Relaxed surfaces of LiMoN2 (R3m)

Miller indices refer to the conventional cell with roughly a = 2.9 Å, c = 15.9 Å. A slab's termination, or an adsorbate's site, needn't be the most stable one. Unless it was free, the lattice is the bulk crystal's, which may come from another functional.

A (0001) slab (4 Li, 4 Mo and 8 N atoms, net moment 0.6 μB), relaxed in r2SCAN with the first 9 atoms held:
16
Lattice="2.8911 0 0 0 5.0075 0 0 0 25.2088" pbc="T T F"
Li 0 0.057 6.432
N 1.446 0.786 7.565
N 0 3.378 7.59
Mo 1.446 2.529 8.685
Mo 0 0.012 8.906
N 1.446 0.835 10.019
N 0 3.338 10.019
Li 0 1.669 11.354
Li 1.446 4.173 11.354
N 1.446 2.507 12.85
N 0 4.995 12.901
Mo 0 1.649 14.114
Mo 1.446 4.119 14.089
N 1.446 2.389 15.28
N 0 4.936 15.347
Li 1.446 0.718 16.346

A (0001) slab with OH added as an adsorbate (1 H, 16 Li, 16 Mo, 32 N and 1 O atoms, net moment 2 μB), relaxed in r2SCAN with the first 36 atoms held:
66
Lattice="5.7821 5.0075 0 -5.7821 5.0075 0 0 0 25.2088" pbc="T T F"
Li -4.337 5.715 6.348
Li -1.446 5.715 6.348
Li 1.446 5.715 6.348
Li 4.337 5.715 6.348
N -1.446 2.388 7.403
N 1.446 2.388 7.403
N -2.891 4.932 7.358
N 0 4.932 7.358
N 2.891 4.932 7.358
N -1.446 7.396 7.403
N 1.446 7.396 7.403
N 0 9.94 7.358
Mo 0 1.648 8.567
Mo -4.337 4.125 8.618
Mo -1.446 4.125 8.618
Mo 1.446 4.125 8.618
Mo 4.337 4.125 8.618
Mo -2.891 6.656 8.567
Mo 0 6.656 8.567
Mo 2.891 6.656 8.567
N 0 0 9.816
N -1.446 2.504 9.816
N 1.446 2.504 9.816
N -2.891 5.007 9.816
N 0 5.007 9.816
N 2.891 5.007 9.816
N -1.446 7.511 9.816
N 1.446 7.511 9.816
Li 0 1.669 11.354
Li -4.337 4.173 11.354
Li -1.446 4.173 11.354
Li 1.446 4.173 11.354
Li 4.337 4.173 11.354
Li -2.891 6.677 11.354
Li 0 6.677 11.354
Li 2.891 6.677 11.354
N 0 8.329 12.638
N -2.868 3.348 12.735
N 2.868 3.348 12.735
N -1.421 5.845 12.675
N 1.421 5.845 12.675
N 0 3.316 12.779
N -4.33 5.844 12.757
N 4.33 5.844 12.757
Mo -1.47 7.497 13.82
Mo 1.47 7.497 13.82
Mo 0 4.929 13.851
Mo 0 10.004 13.864
Mo -1.502 2.49 14.109
Mo 1.502 2.49 14.109
Mo -2.871 5.013 14.059
Mo 2.871 5.013 14.059
N -1.413 5.793 15.075
N 1.413 5.793 15.075
N 0 8.269 15.09
N 0 3.195 15.177
N -2.975 3.283 15.161
N 2.975 3.283 15.161
N -4.388 5.751 15.164
N 4.388 5.751 15.164
Li 0 6.564 16.161
Li -4.449 4.176 16.426
Li 4.449 4.176 16.426
Li 0 1.418 16.527
O 0 9.837 17.623
H 0 9.84 18.579

A (0001) slab (16 Li, 16 Mo and 32 N atoms, net moment 2.1 μB), relaxed in r2SCAN with the first 36 atoms held:
64
Lattice="5.7821 5.0075 0 -5.7821 5.0075 0 0 0 25.2088" pbc="T T F"
Li -4.337 5.715 6.348
Li -1.446 5.715 6.348
Li 1.446 5.715 6.348
Li 4.337 5.715 6.348
N -1.446 2.388 7.403
N 1.446 2.388 7.403
N -2.891 4.932 7.358
N 0 4.932 7.358
N 2.891 4.932 7.358
N -1.446 7.396 7.403
N 1.446 7.396 7.403
N 0 9.94 7.358
Mo 0 1.648 8.567
Mo -4.337 4.125 8.618
Mo -1.446 4.125 8.618
Mo 1.446 4.125 8.618
Mo 4.337 4.125 8.618
Mo -2.891 6.656 8.567
Mo 0 6.656 8.567
Mo 2.891 6.656 8.567
N 0 0 9.816
N -1.446 2.504 9.816
N 1.446 2.504 9.816
N -2.891 5.007 9.816
N 0 5.007 9.816
N 2.891 5.007 9.816
N -1.446 7.511 9.816
N 1.446 7.511 9.816
Li 0 1.669 11.354
Li -4.337 4.173 11.354
Li -1.446 4.173 11.354
Li 1.446 4.173 11.354
Li 4.337 4.173 11.354
Li -2.891 6.677 11.354
Li 0 6.677 11.354
Li 2.891 6.677 11.354
N -2.88 3.341 12.701
N 0 3.338 12.718
N 2.88 3.341 12.701
N -1.449 5.848 12.657
N 1.449 5.848 12.657
N 0 8.339 12.712
N -4.347 5.843 12.759
N 4.347 5.843 12.759
Mo 0 4.958 13.846
Mo -1.458 7.482 13.878
Mo 1.458 7.482 13.878
Mo 0 10.005 13.89
Mo -1.503 2.515 14.033
Mo 1.503 2.515 14.033
Mo -2.861 5.016 13.971
Mo 2.861 5.016 13.971
N 0 3.237 15.111
N -2.93 3.295 15.135
N 2.93 3.295 15.135
N -1.428 5.8 15.084
N 1.428 5.8 15.084
N -4.381 5.781 15.193
N 4.381 5.781 15.193
N 0 8.296 15.202
Li 0 6.513 16.143
Li 0 1.69 16.227
Li -4.268 4.119 16.178
Li 4.268 4.119 16.178
